Relaxed surfaces of CsLiCdSe2 (I-4m2)

Miller indices refer to the conventional cell with roughly a = 4.3 Å, c = 14.6 Å. A slab's termination, or an adsorbate's site, needn't be the most stable one. Unless it was free, the lattice is the bulk crystal's, which may come from another functional.

A (001) slab (4 Cd, 4 Cs, 4 Li and 8 Se atoms), relaxed in r2SCAN+rVV10:
20
Lattice="6.1776 0 0 0 6.1776 0 0 0 31.0088" pbc="T T F"
Cs 0 0 8.612
Se 3.089 0 10.332
Se 0 3.089 10.332
Li 1.557 1.557 11.839
Cd 4.605 1.573 11.843
Cd 1.573 4.605 11.843
Li 4.621 4.621 11.839
Se 0 0 13.323
Se 3.089 3.089 13.394
Cs 3.089 0 15.504
Cs 0 3.089 15.504
Se 0 0 17.615
Se 3.089 3.089 17.685
Cd 1.516 1.516 19.166
Li 4.646 1.532 19.17
Li 1.532 4.646 19.17
Cd 4.662 4.662 19.166
Se 3.089 0 20.677
Se 0 3.089 20.677
Cs 3.089 3.089 22.397

A (001) slab (2 Cd, 2 Cs, 2 Li and 4 Se atoms), relaxed in r2SCAN+rVV10 with the first 4 atoms held:
10
Lattice="4.3682 0 0 0 4.3682 0 0 0 28.8675" pbc="T T F"
Cs 0 0 13.363
Se 2.184 2.184 15.504
Cd 2.184 0 17.02
Li 0 2.184 17.02
Se 0 0 8.506
Li 2.184 0 9.866
Cd 0 2.184 9.894
Se 2.184 2.184 11.525
Se 0 0 18.643
Cs 2.184 2.184 20.434

A (103) slab (5 Cd, 5 Cs, 5 Li and 10 Se atoms), relaxed in r2SCAN+rVV10 with the first 9 atoms held:
25
Lattice="4.3682 0 0 -2.1841 9.8201 0 0 0 31.0214" pbc="T T F"
Se 0 0.938 12.455
Cd 2.184 8.172 13.07
Li 0 6.715 14.697
Se 0 4.128 15.313
Cs 2.184 1.076 15.511
Se 2.184 7.844 15.709
Cd 2.184 5.257 16.324
Li 0 3.8 17.951
Se 0 1.214 18.566
Li 2.184 2.772 8.315
Se 2.184 0.088 8.839
Se 0 3.831 9.045
Cs 2.184 6.894 9.031
Cd 0 1.292 9.73
Li 0 9.658 11.413
Cs 2.184 3.938 12.072
Se 0 7.007 12.119
Cs 0 7.964 18.608
Se 2.184 4.94 19.014
Cd 2.184 2.356 19.538
Li 0 1.047 21.199
Cs 0 5.024 21.928
Se 2.184 8.032 22.013
Se 2.184 2.058 22.221
Cd 0 9.315 22.472

A (105) slab (12 Cd, 12 Cs, 12 Li and 24 Se atoms), relaxed in r2SCAN+rVV10 with the first 30 atoms held:
60
Lattice="8.7364 0 0 -2.1841 13.1438 0 0 0 30.9653" pbc="T T F"
Cd 0 0.221 12.444
Cd 4.368 0.221 12.444
Se 0 2.879 12.488
Se 4.368 2.879 12.488
Cs 2.184 5.885 13.052
Cs 6.552 5.885 13.052
Se 0 8.891 13.615
Se 4.368 8.891 13.615
Li 0 11.55 13.659
Li 4.368 11.55 13.659
Cd 2.184 9.735 14.875
Cd 6.552 9.735 14.875
Se 2.184 12.393 14.919
Se 6.552 12.393 14.919
Cs 2.184 2.256 15.483
Cs 6.552 2.256 15.483
Se 0 5.262 16.046
Se 4.368 5.262 16.046
Li 0 7.92 16.09
Li 4.368 7.92 16.09
Cd 2.184 6.106 17.306
Cd 6.552 6.106 17.306
Se 2.184 8.764 17.35
Se 6.552 8.764 17.35
Cs 0 11.77 17.914
Cs 4.368 11.77 17.914
Se 0 1.633 18.477
Se 4.368 1.633 18.477
Li 0 4.291 18.521
Li 4.368 4.291 18.521
Cs 0.001 0.517 8.358
Se 2.165 3.193 8.811
Se 6.573 3.193 8.811
Li 2.183 5.813 9.077
Li 6.555 5.811 9.076
Cd 4.368 3.996 9.99
Cd 0.001 4.069 10.035
Se 4.368 6.646 10.058
Se 0.002 6.697 10.055
Cs 2.192 9.498 10.646
Cs 6.543 9.433 10.721
Li 2.214 2.111 11.17
Li 6.523 2.111 11.17
Se -0.011 12.477 11.205
Se 4.379 12.479 11.205
Cd 2.183 2.496 19.721
Cd 6.554 2.494 19.721
Se 6.572 5.147 19.825
Se 2.164 5.15 19.824
Cs -0.014 8.131 20.107
Cs 4.38 8.047 20.193
Li 0 0.676 20.947
Se 6.551 10.99 21.038
Li 4.368 1.074 21.111
Se 2.183 10.764 21.292
Cd 0.044 12.068 21.832
Cd 4.322 12.068 21.831
Se 2.151 1.466 22.208
Se 6.586 1.466 22.209
Cs 0.003 4.214 22.61
